Relaxed structures from a DFT study of these cases:
- a layer of atomic O on the Al-terminated Al3Ti(110) surface; 10.0 O atoms/nm²
- subsurface interstitial O under the Al-terminated Al3Ti(110) surface
- inward diffusion of O at the Al-terminated Al3Ti(110) surface
- outward diffusion of O at the Al-terminated Al3Ti(110) surface
- the transition state for diffusion of O into the Al-terminated Al3Ti(110) surface

They can include metastable forms, forms that only their symmetry keeps from distorting, and reference structures, such as a clean host or a free molecule. Many lattices were held, and may come from another functional. Learned potentials proposed many of the starting structures, and made any amorphous part.

A slab (42 Al, 7 O and 12 Ti atoms), relaxed in rev-vdW-DF2 with the first 18 atoms held:
61
Lattice="9.1961 0 0 -4.0263 7.6053 0 0 0 24.3" pbc="T T F"
Al 4.598 0 5.5
Al 6.992 1.268 5.5
Al 0.191 2.535 5.5
Al 2.585 3.803 5.5
Al 4.979 5.07 5.5
Al -1.823 6.338 5.5
Ti 0 0 6.854
Al 2.394 1.268 6.854
Ti 4.789 2.535 6.854
Al -2.013 3.803 6.854
Ti 0.381 5.07 6.854
Al 2.776 6.338 6.854
Al 4.598 0 8.209
Al 6.992 1.268 8.209
Al 0.191 2.535 8.209
Al 2.585 3.803 8.209
Al 4.979 5.07 8.209
Al -1.823 6.338 8.209
Al 0 0.001 9.568
Ti 2.394 1.268 9.628
Al 4.788 2.536 9.568
Ti -2.014 3.808 9.619
Al 0.378 5.077 9.566
Ti 2.772 6.341 9.619
Al 6.999 1.269 10.921
Al 0.189 2.532 10.929
Al 2.589 3.803 10.929
Al 4.975 5.065 10.921
Al -1.819 6.333 10.95
Al 0.574 7.6 10.95
Al 2.399 1.259 12.305
Ti 4.793 2.518 12.272
Al -2.011 3.802 12.292
Ti 0.382 5.069 12.267
Al 2.776 6.336 12.292
Ti -4.014 7.593 12.272
Al 6.991 1.269 13.627
Al 0.182 2.555 13.648
Al 2.574 3.821 13.648
Al 4.981 5.074 13.627
Al 4.616 0.004 13.737
Al -1.835 6.327 13.738
Al -0.038 0.085 14.992
Al 4.742 2.615 14.991
Ti 7.172 3.697 15.022
Al 0.373 5.087 15.008
Ti 2.87 6.287 15.022
Ti 2.426 1.214 15.051
Al 6.946 1.193 16.393
Al 0.23 2.471 16.41
Al 2.613 3.737 16.408
Al 5.071 5.065 16.397
Al -1.752 6.334 16.624
Al 0.539 7.542 16.625
O 7.703 2.777 16.733
O 3.334 5.331 16.73
O -0.01 5.805 16.676
O 2.838 0.438 16.798
O 1.427 3.096 17.469
O 5.848 0.568 17.558
O 6.191 5.65 17.562

A slab (42 Al, 7 O and 12 Ti atoms), relaxed in rev-vdW-DF2 with the first 18 atoms held:
61
Lattice="9.1961 0 0 -4.0263 7.6053 0 0 0 24.3" pbc="T T F"
Al 4.598 0 5.5
Al 6.992 1.268 5.5
Al 0.191 2.535 5.5
Al 2.585 3.803 5.5
Al 4.979 5.07 5.5
Al -1.823 6.338 5.5
Ti 0 0 6.854
Al 2.394 1.268 6.854
Ti 4.789 2.535 6.854
Al -2.013 3.803 6.854
Ti 0.381 5.07 6.854
Al 2.776 6.338 6.854
Al 4.598 0 8.209
Al 6.992 1.268 8.209
Al 0.191 2.535 8.209
Al 2.585 3.803 8.209
Al 4.979 5.07 8.209
Al -1.823 6.338 8.209
Al 9.192 0.003 9.591
Ti 2.39 1.275 9.616
Al 4.787 2.54 9.559
Ti -2.011 3.804 9.626
Al 0.381 5.07 9.558
Ti 2.772 6.341 9.629
Al 4.592 0.005 10.908
Al 0.19 2.525 10.948
Al 2.585 3.801 10.931
Al 4.98 5.067 10.932
Al -1.823 6.338 10.935
Al 7.001 1.261 10.955
Ti 4.79 2.527 12.245
Ti 0.395 5.066 12.241
Al 2.38 1.272 12.292
Al -2.004 3.785 12.309
Al 2.773 6.336 12.32
Ti 5.165 7.588 12.362
Al 4.576 0.026 13.581
Al 2.592 3.763 13.641
Al 4.972 5.037 13.609
Al -1.823 6.346 13.62
Al 6.99 1.223 13.715
Al 0.188 2.483 13.697
Al 0.247 4.977 14.902
Ti 2.483 1.159 15.018
Al 4.838 2.409 14.987
Ti 7.18 3.719 15.07
Ti 2.742 6.185 15.054
Al 5.136 7.584 15.359
O 1.048 5.992 16.145
Al 5.123 4.897 16.333
Al -1.826 6.125 16.388
Al 7.007 1.236 16.528
Al 0.232 2.491 16.456
Al 2.743 3.469 16.5
Al 4.647 0.06 16.59
O 3.41 5.081 16.692
O 2.91 0.1 16.753
O 5.684 6.52 16.83
O -1.457 2.8 16.868
O 1.475 2.98 17.539
O 5.812 0.723 17.651

A slab (42 Al, 7 O and 12 Ti atoms), relaxed in rev-vdW-DF2 with the first 18 atoms held:
61
Lattice="9.1961 0 0 -4.0263 7.6053 0 0 0 24.3" pbc="T T F"
Al 4.598 0 5.5
Al 6.992 1.268 5.5
Al 0.191 2.535 5.5
Al 2.585 3.803 5.5
Al 4.979 5.07 5.5
Al -1.823 6.338 5.5
Ti 0 0 6.854
Al 2.394 1.268 6.854
Ti 4.789 2.535 6.854
Al -2.013 3.803 6.854
Ti 0.381 5.07 6.854
Al 2.776 6.338 6.854
Al 4.598 0 8.209
Al 6.992 1.268 8.209
Al 0.191 2.535 8.209
Al 2.585 3.803 8.209
Al 4.979 5.07 8.209
Al -1.823 6.338 8.209
Al -0.003 0.005 9.563
Ti 2.394 1.269 9.641
Al 4.792 2.529 9.569
Ti -2.011 3.803 9.625
Al 0.377 5.075 9.565
Ti 2.772 6.34 9.62
Al 4.591 0.002 10.945
Al 6.989 1.265 10.947
Al 0.198 2.531 10.935
Al 2.592 3.796 10.923
Al 4.977 5.068 10.926
Al -1.831 6.345 10.938
Ti 4.804 2.527 12.274
Al 7.184 3.794 12.292
Ti 0.369 5.073 12.252
Al 2.768 6.342 12.289
Ti 5.163 7.597 12.254
Al 2.401 1.26 12.356
Al 2.604 3.789 13.597
Al 4.98 5.062 13.647
Al 6.989 1.266 13.668
Al 0.207 2.538 13.66
Al -1.863 6.349 13.684
Al 0.562 7.604 13.677
Ti -1.924 3.776 15.007
Al 0.377 5.08 14.967
Ti 2.694 6.311 15.03
Al 5.107 7.547 14.995
Al 4.823 2.596 15.145
Ti 2.416 1.276 15.203
Al 2.639 3.912 16.24
Al 4.891 5.044 16.349
Al 4.732 0.005 16.415
Al 0.126 2.475 16.377
Al -1.763 6.143 16.451
O -0.378 0.758 16.617
Al 7.036 1.223 16.654
O 5.275 1.697 16.693
O -1.556 2.951 16.788
O 3.03 0.07 16.85
O 1.788 2.513 16.902
O 2.391 7.119 16.85
O 6.136 5.58 17.425

A slab (42 Al, 7 O and 12 Ti atoms), relaxed in rev-vdW-DF2 with the first 18 atoms held:
61
Lattice="9.1961 0 0 -4.0263 7.6053 0 0 0 24.3" pbc="T T F"
Al 4.598 0 5.5
Al 6.992 1.268 5.5
Al 0.191 2.535 5.5
Al 2.585 3.803 5.5
Al 4.979 5.07 5.5
Al -1.823 6.338 5.5
Ti 0 0 6.854
Al 2.394 1.268 6.854
Ti 4.789 2.535 6.854
Al -2.013 3.803 6.854
Ti 0.381 5.07 6.854
Al 2.776 6.338 6.854
Al 4.598 0 8.209
Al 6.992 1.268 8.209
Al 0.191 2.535 8.209
Al 2.585 3.803 8.209
Al 4.979 5.07 8.209
Al -1.823 6.338 8.209
Al 9.193 0.001 9.56
Ti 2.394 1.268 9.635
Al 4.794 2.529 9.574
Ti -2.011 3.804 9.631
Al 0.377 5.079 9.56
Ti 2.768 6.34 9.627
Al 6.993 1.271 10.946
Al 0.2 2.534 10.929
Al 2.591 3.796 10.922
Al 4.977 5.067 10.933
Al -1.83 6.347 10.93
Al 4.593 0.003 10.954
Ti 9.187 0.002 12.236
Ti 0.365 5.069 12.24
Al 2.401 1.27 12.335
Ti 4.814 2.521 12.291
Al -2.013 3.81 12.312
Al 2.761 6.346 12.304
Al 0.214 2.538 13.637
Al 2.636 3.77 13.598
Al -1.857 6.379 13.636
Al 4.595 0.005 13.711
Al 7.019 1.258 13.699
Al 5.012 5.071 13.651
Al 0.514 5.116 14.898
Al 5.201 7.527 14.95
Ti -1.867 3.812 15.031
Al 4.819 2.654 15.138
Ti 2.791 6.356 15.061
Ti 2.384 1.232 15.152
Al 2.637 3.894 16.249
O -0.72 4.978 16.221
Al 0.223 2.239 16.324
Al 4.86 5.085 16.39
Al 6.918 1.159 16.496
Al 0.666 7.6 16.468
O 5.209 1.705 16.646
Al -1.912 6.24 16.672
O 3.029 0.081 16.946
O 2.336 7.107 16.941
O 1.786 2.549 16.984
O 7.844 2.544 16.974
O 5.975 5.633 17.591

A slab (42 Al, 7 O and 12 Ti atoms), relaxed in rev-vdW-DF2 with the first 18 atoms held:
61
Lattice="9.1961 0 0 -4.0263 7.6053 0 0 0 24.3" pbc="T T F"
Al 4.598 0 5.5
Al 6.992 1.268 5.5
Al 0.191 2.535 5.5
Al 2.585 3.803 5.5
Al 4.979 5.07 5.5
Al -1.823 6.338 5.5
Ti 0 0 6.854
Al 2.394 1.268 6.854
Ti 4.789 2.535 6.854
Al -2.013 3.803 6.854
Ti 0.381 5.07 6.854
Al 2.776 6.338 6.854
Al 4.598 0 8.209
Al 6.992 1.268 8.209
Al 0.191 2.535 8.209
Al 2.585 3.803 8.209
Al 4.979 5.07 8.209
Al -1.823 6.338 8.209
Al -0.001 0.003 9.567
Ti 2.401 1.258 9.631
Al 4.797 2.522 9.566
Ti -2.012 3.802 9.624
Al 0.376 5.079 9.556
Ti 2.771 6.34 9.629
Al 0.197 2.535 10.927
Al 2.585 3.799 10.906
Al 4.975 5.079 10.908
Al 4.599 0.012 10.961
Al 6.989 1.275 10.964
Al -1.827 6.339 10.961
Ti 0.369 5.084 12.227
Ti -0.007 0.017 12.252
Al 2.41 1.251 12.317
Ti 4.808 2.531 12.267
Al -2.015 3.821 12.297
Al 2.763 6.363 12.314
Al 0.196 2.512 13.628
Al 2.623 3.771 13.568
Al 5.016 5.08 13.57
Al 4.583 0.028 13.784
Al 7.005 1.293 13.767
Al -1.812 6.355 13.803
Al 0.585 5.02 14.834
Al 0.007 0.044 14.985
Ti -2.017 3.875 14.997
Ti 2.314 1.385 15.055
Al 4.832 2.513 15.145
Ti 2.816 6.387 15.101
Al 2.802 3.843 16.212
Al 4.943 5.143 16.192
O -0.261 4.302 16.34
Al 4.657 0.076 16.642
Al 0.165 2.497 16.583
Al 7.016 1.138 16.767
O 5.315 1.759 16.786
O 1.907 2.425 16.818
O 6.481 4.717 16.914
Al -1.318 5.728 16.857
O 2.331 7.078 16.887
O -0.96 1.863 17.712
O -0.579 7.012 17.673

A slab (42 Al, 7 O and 12 Ti atoms), relaxed in rev-vdW-DF2 with the first 18 atoms held:
61
Lattice="9.1961 0 0 -4.0263 7.6053 0 0 0 24.3" pbc="T T F"
Al 4.598 0 5.5
Al 6.992 1.268 5.5
Al 0.191 2.535 5.5
Al 2.585 3.803 5.5
Al 4.979 5.07 5.5
Al -1.823 6.338 5.5
Ti 0 0 6.854
Al 2.394 1.268 6.854
Ti 4.789 2.535 6.854
Al -2.013 3.803 6.854
Ti 0.381 5.07 6.854
Al 2.776 6.338 6.854
Al 4.598 0 8.209
Al 6.992 1.268 8.209
Al 0.191 2.535 8.209
Al 2.585 3.803 8.209
Al 4.979 5.07 8.209
Al -1.823 6.338 8.209
Ti 2.4 1.262 9.641
Al 4.791 2.529 9.572
Ti -2.016 3.808 9.606
Al 0.376 5.076 9.568
Ti 2.774 6.33 9.625
Al -4.019 7.595 9.566
Al 6.998 1.256 10.917
Al 0.196 2.534 10.921
Al 2.58 3.799 10.924
Al 4.973 5.076 10.937
Al 4.604 0.002 10.95
Al -1.826 6.347 10.984
Al 7.169 3.826 12.243
Ti 0.011 0 12.26
Al 2.418 1.259 12.347
Ti 4.815 2.539 12.288
Ti 0.344 5.076 12.275
Al 2.776 6.323 12.316
Al 7.027 1.231 13.581
Al 0.211 2.556 13.608
Al 2.596 3.825 13.595
Al 4.589 0.026 13.692
Al 5.009 5.082 13.674
Al -1.86 6.395 13.916
Ti 7.204 3.755 14.872
Al -0.075 0.248 15.006
Al 0.482 5.071 14.979
Ti 2.364 1.487 15.116
Al 4.778 2.521 15.055
Ti 2.767 6.431 15.104
O 6.233 2.617 16.158
Al 2.82 3.971 16.242
Al 4.93 5.507 16.409
Al 0.385 7.575 16.402
O -0.506 4.206 16.45
Al 7.134 1.198 16.776
Al 0.215 2.51 16.778
O 1.944 2.564 16.902
O 2.077 7.431 16.88
Al -1.512 5.546 17.203
O -0.612 6.907 17.635
O 6.083 5.227 17.653
O -0.851 1.73 17.865

A slab (42 Al, 7 O and 12 Ti atoms), relaxed in rev-vdW-DF2 with the first 18 atoms held:
61
Lattice="9.1961 0 0 -4.0263 7.6053 0 0 0 24.3" pbc="T T F"
Al 4.598 0 5.5
Al 6.992 1.268 5.5
Al 0.191 2.535 5.5
Al 2.585 3.803 5.5
Al 4.979 5.07 5.5
Al -1.823 6.338 5.5
Ti 0 0 6.854
Al 2.394 1.268 6.854
Ti 4.789 2.535 6.854
Al -2.013 3.803 6.854
Ti 0.381 5.07 6.854
Al 2.776 6.338 6.854
Al 4.598 0 8.209
Al 6.992 1.268 8.209
Al 0.191 2.535 8.209
Al 2.585 3.803 8.209
Al 4.979 5.07 8.209
Al -1.823 6.338 8.209
Al -0.001 0.003 9.567
Ti 2.401 1.258 9.63
Al 4.797 2.522 9.567
Ti -2.012 3.802 9.624
Al 0.376 5.079 9.556
Ti 2.77 6.34 9.63
Al 0.197 2.535 10.927
Al 2.585 3.799 10.906
Al 4.975 5.079 10.908
Al 4.599 0.011 10.962
Al 6.989 1.275 10.964
Al -1.827 6.339 10.96
Ti 0.368 5.084 12.227
Ti -0.007 0.016 12.253
Al 2.41 1.251 12.315
Ti 4.807 2.53 12.268
Al -2.015 3.82 12.297
Al 2.762 6.363 12.316
Al 0.196 2.512 13.627
Al 2.623 3.77 13.568
Al 5.016 5.079 13.57
Al 4.582 0.029 13.786
Al 7.006 1.294 13.77
Al -1.812 6.355 13.801
Al 0.585 5.022 14.834
Al 0.011 0.038 14.986
Ti -2.016 3.874 14.996
Ti 2.313 1.386 15.053
Al 4.833 2.51 15.149
Ti 2.817 6.388 15.107
Al 2.801 3.842 16.212
Al 4.946 5.138 16.191
O -0.26 4.298 16.337
Al 0.165 2.492 16.579
Al 4.657 0.065 16.652
Al 7.009 1.146 16.764
O 5.302 1.752 16.792
O 1.907 2.422 16.817
O 6.481 4.709 16.917
Al -1.317 5.718 16.867
O 2.337 7.079 16.889
O -0.965 1.868 17.709
O -0.57 6.994 17.687

A slab (42 Al, 7 O and 12 Ti atoms), relaxed in rev-vdW-DF2 with the first 18 atoms held:
61
Lattice="9.1961 0 0 -4.0263 7.6053 0 0 0 24.3" pbc="T T F"
Al 4.598 0 5.5
Al 6.992 1.268 5.5
Al 0.191 2.535 5.5
Al 2.585 3.803 5.5
Al 4.979 5.07 5.5
Al -1.823 6.338 5.5
Ti 0 0 6.854
Al 2.394 1.268 6.854
Ti 4.789 2.535 6.854
Al -2.013 3.803 6.854
Ti 0.381 5.07 6.854
Al 2.776 6.338 6.854
Al 4.598 0 8.209
Al 6.992 1.268 8.209
Al 0.191 2.535 8.209
Al 2.585 3.803 8.209
Al 4.979 5.07 8.209
Al -1.823 6.338 8.209
Al 0 0.001 9.562
Ti 2.396 1.262 9.647
Al 4.795 2.527 9.561
Ti -2.011 3.802 9.636
Al 0.379 5.07 9.551
Ti 2.772 6.337 9.625
Al 4.597 0.009 10.932
Al 0.195 2.532 10.939
Al 2.587 3.798 10.915
Al 4.978 5.075 10.92
Al 6.992 1.269 10.961
Al -1.825 6.34 10.959
Ti 9.185 0.006 12.247
Ti 4.808 2.535 12.244
Ti 0.372 5.076 12.216
Al -2.01 3.811 12.316
Al 2.766 6.363 12.301
Al 2.405 1.258 12.351
Al 2.625 3.799 13.589
Al 5.005 5.08 13.61
Al 4.631 0.027 13.658
Al 0.204 2.568 13.668
Al 7.015 1.305 13.794
Al -1.782 6.343 13.773
Al 0.58 5.098 14.842
Al 0.15 0.136 14.86
Al 4.814 2.573 14.985
Ti -2.026 3.864 15.027
Ti 2.817 6.39 15.03
Ti 2.427 1.418 15.17
Al 2.746 3.939 16.228
Al 4.622 0.263 16.341
Al 4.898 5.119 16.337
O -0.296 4.469 16.373
O 4.582 6.952 16.373
Al 0.149 2.695 16.637
Al -1.451 5.909 16.633
Al 7.499 0.707 16.917
O 1.874 2.55 16.894
O 6.458 4.818 17.019
O 2.076 7.323 17.072
O -0.895 7.439 17.15
O -0.959 1.983 17.748

A slab (42 Al, 7 O and 12 Ti atoms), relaxed in rev-vdW-DF2 with the first 18 atoms held:
61
Lattice="9.1961 0 0 -4.0263 7.6053 0 0 0 24.3" pbc="T T F"
Al 4.598 0 5.5
Al 6.992 1.268 5.5
Al 0.191 2.535 5.5
Al 2.585 3.803 5.5
Al 4.979 5.07 5.5
Al -1.823 6.338 5.5
Ti 0 0 6.854
Al 2.394 1.268 6.854
Ti 4.789 2.535 6.854
Al -2.013 3.803 6.854
Ti 0.381 5.07 6.854
Al 2.776 6.338 6.854
Al 4.598 0 8.209
Al 6.992 1.268 8.209
Al 0.191 2.535 8.209
Al 2.585 3.803 8.209
Al 4.979 5.07 8.209
Al -1.823 6.338 8.209
Ti 2.401 1.261 9.624
Al 4.794 2.53 9.573
Ti -2.012 3.802 9.64
Al 0.38 5.071 9.562
Ti 2.776 6.337 9.637
Al -4.021 7.602 9.55
Al 4.595 0.01 10.949
Al 6.991 1.273 10.949
Al 0.2 2.532 10.929
Al 2.585 3.795 10.926
Al 4.983 5.071 10.928
Al -1.824 6.342 10.961
Ti 9.194 0 12.207
Ti 0.368 5.07 12.237
Al 2.407 1.256 12.325
Ti 4.809 2.539 12.28
Al -2.005 3.815 12.341
Al 2.774 6.334 12.326
Al 0.22 2.515 13.599
Al 2.619 3.787 13.611
Al 5.004 5.085 13.647
Al 4.588 0.022 13.695
Al 7.022 1.29 13.691
Al -1.839 6.391 13.717
Al 0.569 5.05 14.895
Al 0.028 0.057 14.964
Al 4.803 2.553 15.078
Ti -2.062 3.9 15.117
Ti 2.809 6.406 15.102
Ti 2.357 1.464 15.171
O -0.353 4.194 16.194
Al 2.809 3.941 16.286
Al 5.014 5.308 16.331
Al 7.14 1.301 16.401
Al 0.412 7.561 16.396
O 1.825 2.539 16.845
O 2.136 7.493 16.771
O 6.553 4.78 16.981
O -0.792 1.561 17.503
O -0.723 6.899 17.487
Al 0.231 2.928 17.57
Al -1.047 5.222 17.685
O -0.157 4.161 18.724

A slab (42 Al, 7 O and 12 Ti atoms), relaxed in rev-vdW-DF2 with the first 18 atoms held:
61
Lattice="9.1961 0 0 -4.0263 7.6053 0 0 0 24.3" pbc="T T F"
Al 4.598 0 5.5
Al 6.992 1.268 5.5
Al 0.191 2.535 5.5
Al 2.585 3.803 5.5
Al 4.979 5.07 5.5
Al -1.823 6.338 5.5
Ti 0 0 6.854
Al 2.394 1.268 6.854
Ti 4.789 2.535 6.854
Al -2.013 3.803 6.854
Ti 0.381 5.07 6.854
Al 2.776 6.338 6.854
Al 4.598 0 8.209
Al 6.992 1.268 8.209
Al 0.191 2.535 8.209
Al 2.585 3.803 8.209
Al 4.979 5.07 8.209
Al -1.823 6.338 8.209
Al 9.194 0.003 9.56
Ti 2.392 1.27 9.65
Al 4.79 2.53 9.571
Ti -2.011 3.798 9.608
Al 0.38 5.072 9.567
Ti 2.771 6.336 9.624
Al 4.594 0.006 10.95
Al 6.992 1.258 10.925
Al 2.579 3.808 10.926
Al 4.977 5.077 10.928
Al -1.827 6.348 10.914
Al 0.202 2.531 10.956
Ti 0.006 0.004 12.253
Ti 4.795 2.535 12.279
Al 7.177 3.778 12.253
Ti 0.332 5.09 12.273
Al 2.771 6.34 12.316
Al 2.403 1.257 12.36
Al 7.003 1.276 13.647
Al 2.609 3.798 13.596
Al 5.02 5.057 13.65
Al -1.839 6.357 13.64
Al 4.636 0.051 13.695
Al 0.186 2.503 13.719
Ti -1.986 3.782 14.883
Al 0.533 5.167 14.906
Al -3.944 7.528 14.979
Ti 2.389 1.441 15.145
Al 4.841 2.563 15.13
Ti 2.844 6.389 15.098
O -2.153 7.005 15.531
Al 2.728 3.983 16.261
O -0.639 4.594 16.281
Al 7.252 1.223 16.374
Al 4.936 5.098 16.421
Al 4.62 0.167 16.574
Al 0.066 2.856 16.619
O 1.785 2.574 16.823
O 2.291 7.427 16.841
Al -1.608 6.045 17.063
O -1.098 2.088 17.6
O 6.144 5.329 17.613
O -0.449 7.086 17.744

A slab (42 Al, 7 O and 12 Ti atoms), relaxed in rev-vdW-DF2 with the first 18 atoms held:
61
Lattice="9.1961 0 0 -4.0263 7.6053 0 0 0 24.3" pbc="T T F"
Al 4.598 0 5.5
Al 6.992 1.268 5.5
Al 0.191 2.535 5.5
Al 2.585 3.803 5.5
Al 4.979 5.07 5.5
Al -1.823 6.338 5.5
Ti 0 0 6.854
Al 2.394 1.268 6.854
Ti 4.789 2.535 6.854
Al -2.013 3.803 6.854
Ti 0.381 5.07 6.854
Al 2.776 6.338 6.854
Al 4.598 0 8.209
Al 6.992 1.268 8.209
Al 0.191 2.535 8.209
Al 2.585 3.803 8.209
Al 4.979 5.07 8.209
Al -1.823 6.338 8.209
Ti 2.399 1.266 9.636
Al 4.794 2.525 9.573
Ti -2.013 3.804 9.615
Al 0.377 5.075 9.569
Ti 2.767 6.336 9.624
Al -4.025 7.603 9.566
Al 7 1.257 10.934
Al 0.195 2.534 10.922
Al 2.579 3.811 10.924
Al 4.967 5.077 10.897
Al -1.824 6.346 10.945
Al 0.573 7.602 10.961
Al 2.42 1.284 12.337
Ti 4.82 2.536 12.289
Al -2.04 3.853 12.262
Ti 0.339 5.07 12.287
Al 2.748 6.356 12.332
Ti -4.007 7.599 12.273
Al 7.027 1.273 13.633
Al 0.249 2.566 13.59
Al 2.636 3.806 13.6
Al 4.941 5.089 13.565
Al 4.581 0.01 13.714
Al -1.846 6.424 13.77
Ti -1.901 3.782 14.876
Al -0.025 0.282 15.002
Al 0.634 5.07 14.991
Ti 2.45 1.528 15.117
Al 4.929 2.605 15.109
Ti 2.89 6.431 15.137
O -2.26 5.704 15.493
Al 2.926 3.995 16.273
Al 4.533 0.039 16.414
O -0.364 4.297 16.429
Al 5.168 5.45 16.436
Al 7.053 1.462 16.588
Al 0.235 2.575 16.744
O 2.227 7.521 16.803
O 1.982 2.579 16.864
Al -1.487 5.57 17.217
O -0.583 6.975 17.55
O -0.965 1.906 17.769
O 6.161 5.135 17.84

A slab (42 Al, 7 O and 12 Ti atoms), relaxed in rev-vdW-DF2 with the first 18 atoms held:
61
Lattice="9.1961 0 0 -4.0263 7.6053 0 0 0 24.3" pbc="T T F"
Al 4.598 0 5.5
Al 6.992 1.268 5.5
Al 0.191 2.535 5.5
Al 2.585 3.803 5.5
Al 4.979 5.07 5.5
Al -1.823 6.338 5.5
Ti 0 0 6.854
Al 2.394 1.268 6.854
Ti 4.789 2.535 6.854
Al -2.013 3.803 6.854
Ti 0.381 5.07 6.854
Al 2.776 6.338 6.854
Al 4.598 0 8.209
Al 6.992 1.268 8.209
Al 0.191 2.535 8.209
Al 2.585 3.803 8.209
Al 4.979 5.07 8.209
Al -1.823 6.338 8.209
Al 0.002 0.001 9.564
Al 4.795 2.53 9.557
Ti -2.017 3.809 9.613
Al 0.377 5.069 9.577
Ti 2.768 6.334 9.622
Ti 2.405 1.263 9.656
Al 6.992 1.264 10.924
Al 0.197 2.533 10.92
Al 2.589 3.794 10.931
Al 4.976 5.083 10.921
Al 0.574 7.6 10.936
Al -1.822 6.344 10.97
Ti 4.819 2.559 12.238
Ti 9.191 0.003 12.26
Al -2.011 3.804 12.273
Ti 0.36 5.057 12.311
Al 2.767 6.329 12.304
Al 2.432 1.247 12.391
Al 6.993 1.256 13.617
Al 0.214 2.523 13.567
Al 2.617 3.812 13.608
Al 4.989 5.112 13.642
Al 4.637 0.025 13.655
Al -1.815 6.35 13.784
Ti -1.973 3.743 14.93
Al 4.727 2.658 14.982
Al -3.981 7.578 14.957
Al 0.46 5.168 15.074
Ti 2.79 6.391 15.089
Ti 2.365 1.374 15.298
O 7.723 2.329 16.111
Al 4.734 0.268 16.27
Al 2.663 4.012 16.265
Al 4.963 5.092 16.393
O 1.539 2.693 16.701
O -0.49 4.673 16.695
Al -1.712 6.06 16.778
O 3.11 0.013 16.905
O 2.229 7.527 17.036
Al 7.766 0.766 17.103
Al -0.14 2.933 17.239
O 6.076 5.583 17.633
O -0.575 1.65 18.337

A slab (42 Al, 7 O and 12 Ti atoms), relaxed in rev-vdW-DF2 with the first 18 atoms held:
61
Lattice="9.1961 0 0 -4.0263 7.6053 0 0 0 24.3" pbc="T T F"
Al 4.598 0 5.5
Al 6.992 1.268 5.5
Al 0.191 2.535 5.5
Al 2.585 3.803 5.5
Al 4.979 5.07 5.5
Al -1.823 6.338 5.5
Ti 0 0 6.854
Al 2.394 1.268 6.854
Ti 4.789 2.535 6.854
Al -2.013 3.803 6.854
Ti 0.381 5.07 6.854
Al 2.776 6.338 6.854
Al 4.598 0 8.209
Al 6.992 1.268 8.209
Al 0.191 2.535 8.209
Al 2.585 3.803 8.209
Al 4.979 5.07 8.209
Al -1.823 6.338 8.209
Al -0.003 0.005 9.564
Ti 2.393 1.267 9.643
Al 4.793 2.528 9.57
Ti -2.01 3.798 9.636
Al 0.379 5.072 9.554
Ti 2.773 6.337 9.623
Al 4.599 0.008 10.944
Al 6.993 1.265 10.937
Al 2.579 3.806 10.913
Al 4.982 5.074 10.923
Al -1.826 6.344 10.913
Al 0.201 2.535 10.956
Ti 0.349 5.095 12.232
Ti 0.008 0.006 12.26
Al 2.405 1.24 12.343
Ti 4.794 2.526 12.273
Al 7.186 3.784 12.334
Al 2.782 6.343 12.31
Al 2.618 3.782 13.577
Al 5.007 5.059 13.615
Al -1.825 6.337 13.633
Al 4.658 0.039 13.69
Al 7.013 1.287 13.674
Al 0.189 2.515 13.705
Al 0.641 5.135 14.823
Al -3.918 7.573 14.992
Ti 2.383 1.429 15.124
Al 4.803 2.523 15.096
Ti 7.12 3.819 15.082
Ti 2.891 6.424 15.092
O -2.089 6.969 15.5
Al 2.771 3.941 16.241
O -0.372 4.553 16.24
Al 4.898 5.147 16.292
Al 7.219 1.239 16.377
Al 0.14 2.764 16.542
Al 4.621 0.205 16.62
O 1.848 2.543 16.846
Al -1.433 5.938 16.914
O 2.289 7.427 16.868
O 6.451 4.805 16.989
O -1.088 2.129 17.552
O -0.463 7.048 17.752

A slab (42 Al, 7 O and 12 Ti atoms), relaxed in rev-vdW-DF2 with the first 18 atoms held:
61
Lattice="9.1961 0 0 -4.0263 7.6053 0 0 0 24.3" pbc="T T F"
Al 4.598 0 5.5
Al 6.992 1.268 5.5
Al 0.191 2.535 5.5
Al 2.585 3.803 5.5
Al 4.979 5.07 5.5
Al -1.823 6.338 5.5
Ti 0 0 6.854
Al 2.394 1.268 6.854
Ti 4.789 2.535 6.854
Al -2.013 3.803 6.854
Ti 0.381 5.07 6.854
Al 2.776 6.338 6.854
Al 4.598 0 8.209
Al 6.992 1.268 8.209
Al 0.191 2.535 8.209
Al 2.585 3.803 8.209
Al 4.979 5.07 8.209
Al -1.823 6.338 8.209
Ti 2.403 1.26 9.621
Al 4.795 2.528 9.567
Ti -2.014 3.805 9.631
Al 0.377 5.077 9.561
Ti 2.774 6.337 9.637
Al -4.021 7.602 9.566
Al 6.997 1.267 10.946
Al 0.201 2.527 10.918
Al 2.584 3.797 10.916
Al 4.976 5.08 10.92
Al 4.596 0.007 10.952
Al -1.828 6.347 10.975
Ti 0.367 5.069 12.236
Ti 0 0.011 12.273
Al 2.411 1.247 12.317
Ti 4.807 2.542 12.265
Al -2.015 3.828 12.317
Al 2.779 6.343 12.334
Al 0.227 2.52 13.561
Al 2.614 3.797 13.588
Al 4.992 5.093 13.621
Al 4.581 0.016 13.716
Al 7.018 1.271 13.651
Al -1.88 6.425 13.767
Al 0.567 5.036 14.89
Al 4.785 2.598 15.014
Ti 2.419 1.458 15.106
Ti 7.115 3.902 15.057
Ti 2.794 6.399 15.103
Al -0.047 0.284 15.329
O -0.342 4.098 16.158
Al 6.906 1.418 16.33
Al 2.842 3.926 16.268
Al 5.034 5.369 16.275
Al 0.373 7.408 16.438
O 1.892 2.484 16.816
O 2.11 7.523 16.797
O -0.595 1.297 16.875
O 6.535 4.743 16.93
Al 0.237 2.764 17.374
O -0.597 6.66 17.641
Al -1.074 5.014 17.699
O -0.391 3.73 18.66
